Relaxed structures: Pnma YScO3(001) on Fd-3m MgAl2O4(110)

1 cell of YScO3(001) on 1 of MgAl2O4(110), with [100] along [1-10]; the film is strained by +2.2% and −0.2% in the plane and −0.7% along its normal. The learned potential PET-MAD placed the film on the substrate, for up to three pairs of terminations. DFT then relaxed up to 6 Å on each side of the interface, with the rest of the substrate held and the rest of the film rigid, and the same atoms of each slab alone.

The strained slab of Pnma YScO3(001) alone (42 O, 14 Sc and 14 Y atoms), relaxed in r2SCAN+rVV10:
70
Lattice="5.7005 0 0 0 8.0617 0 0 0 30.72" pbc="T T F"
O 5.688 0.761 6.542
O 5.687 5.201 6.541
O 1.71 2.981 6.829
Y 4.702 7.013 7.238
Sc 1.84 1.012 7.32
Y 5.184 2.984 7.323
Sc 1.839 4.949 7.321
O 2.41 7.012 7.619
O 3.693 1.537 8.358
O 3.69 4.426 8.359
O 0.961 1.429 9.057
O 0.952 4.52 9.052
O 5.231 7.011 9.312
Y 2.407 2.979 9.817
Sc 4.858 0.986 9.992
Sc 4.857 4.978 9.992
Y 1.674 7.016 10.106
O 4.567 2.981 10.675
O 3.159 0.371 11.019
O 3.158 5.595 11.018
O 0.304 0.411 11.643
O 0.305 5.553 11.643
O 1.724 2.982 11.973
Y 4.538 7.013 12.55
Sc 2.047 0.967 12.668
Sc 2.046 4.997 12.668
Y 5.256 2.982 12.787
O 2.369 7.013 13.362
O 3.788 1.523 13.693
O 3.788 4.441 13.693
O 0.937 1.524 14.334
O 0.938 4.44 14.334
O 5.22 7.013 14.665
Y 2.405 2.982 15.24
Sc 4.897 0.968 15.359
Sc 4.897 4.995 15.359
Y 1.688 7.013 15.477
O 4.574 2.982 16.054
O 3.153 0.411 16.384
O 3.156 5.554 16.384
O 0.304 0.411 17.025
O 0.305 5.553 17.025
O 1.724 2.982 17.355
Y 4.538 7.013 17.932
Sc 2.047 0.967 18.05
Sc 2.046 4.997 18.049
Y 5.256 2.982 18.169
O 2.369 7.013 18.744
O 3.788 1.523 19.075
O 3.788 4.441 19.075
O 0.935 1.569 19.692
O 0.935 4.399 19.691
O 5.232 7.013 20.035
Y 2.417 2.984 20.612
Sc 4.939 0.946 20.725
Sc 4.937 5.016 20.726
Y 1.692 7.008 20.912
O 4.566 2.981 21.4
O 3.148 0.492 21.675
O 3.142 5.457 21.673
O 0.406 0.391 22.347
O 0.4 5.568 22.349
O 1.683 2.981 23.123
Sc 2.263 0.919 23.41
Sc 2.262 5.043 23.416
Y 4.623 7.016 23.387
Y 5.091 2.983 23.477
O 2.382 7.012 23.898
O 4.122 1.163 24.186
O 4.119 4.798 24.189
